Relaxed structures from a DFT study of the aqueous oxidation of the Ge-Si bond of Ge(SiH3)(OH)2-SiH3 (a cluster model of SiGe) by Br2; 3 further explicit waters, one-step oxidation

They can include metastable forms and fragments. Learned potentials proposed many of the starting structures.

The reactants' complex (2 Br, 1 Ge, 14 H, 5 O and 2 Si atoms, singlet), relaxed in B3LYP-D4 in a continuum of water:
24
pbc="F F F"
O -1.134 0.897 0.893
Ge -0.243 -0.684 0.985
O 1.004 -0.664 -0.361
Si -1.686 -2.497 0.345
Si 0.873 -0.578 3.111
Br 1.422 3.073 -1.29
Br 0.094 4.515 -2.623
O -0.167 -0.199 -2.772
O 2.807 1.393 0.154
O -2.26 1.145 -1.623
H -1.591 1.003 0.023
H 1.702 0.01 -0.199
H -2.841 -2.552 1.276
H -0.938 -3.777 0.406
H -2.171 -2.266 -1.039
H -0.136 -0.499 4.197
H 1.711 -1.789 3.294
H 1.732 0.634 3.133
H 0.308 -0.402 -1.925
H -1.565 0.636 -2.112
H 2.817 1.667 1.087
H 3.74 1.384 -0.119
H -3.066 0.615 -1.707
H -0.414 -1.064 -3.133

The products' complex (2 Br, 1 Ge, 14 H, 5 O and 2 Si atoms, singlet), relaxed in B3LYP-D4 in a continuum of water:
24
pbc="F F F"
O 1.177 0.973 -1.576
Ge 1.511 0.745 0.15
O -0.096 0.882 0.999
Si 3.209 2.222 0.982
Si -0.53 1.535 2.473
Br -0.816 -3.82 -2.824
Br 2.084 -1.525 0.486
O -0.829 -0.578 -2.68
O -1.807 -2.89 0.165
O -1.953 -0.418 -0.377
H 0.5 0.372 -1.971
H -1.266 -0.21 -3.465
H 3.412 1.861 2.401
H 4.41 1.951 0.162
H 2.72 3.609 0.821
H -1.869 2.141 2.31
H -0.57 0.47 3.502
H 0.47 2.562 2.851
H -1.584 -0.412 -1.331
H -1.929 -1.418 -0.09
H -1.53 -3.276 -0.705
H -2.664 -3.297 0.368
H -1.282 0.08 0.18
H -0.768 -1.559 -2.828

A reactant or product on its own (1 Br, 1 Ge, 5 H, 2 O and 1 Si atoms, singlet), relaxed in B3LYP-D4 in a continuum of water:
10
pbc="F F F"
O -0.495 1.503 1.561
Ge -0.609 0.403 0.151
O -1.048 1.637 -1.071
Si 1.256 -1.035 -0.321
Br -2.554 -0.934 0.496
H -0.212 1.048 2.371
H -1.1 1.273 -1.97
H 1.43 -1.905 0.863
H 2.438 -0.175 -0.554
H 0.893 -1.813 -1.526

A reactant or product on its own (1 Br, 3 H and 1 Si atoms, singlet), relaxed in B3LYP-D4 in a continuum of water:
5
pbc="F F F"
Si 0.066 -0.167 0.071
Br -0.707 1.794 -0.762
H 0.302 0.038 1.514
H 1.316 -0.482 -0.648
H -0.977 -1.184 -0.174
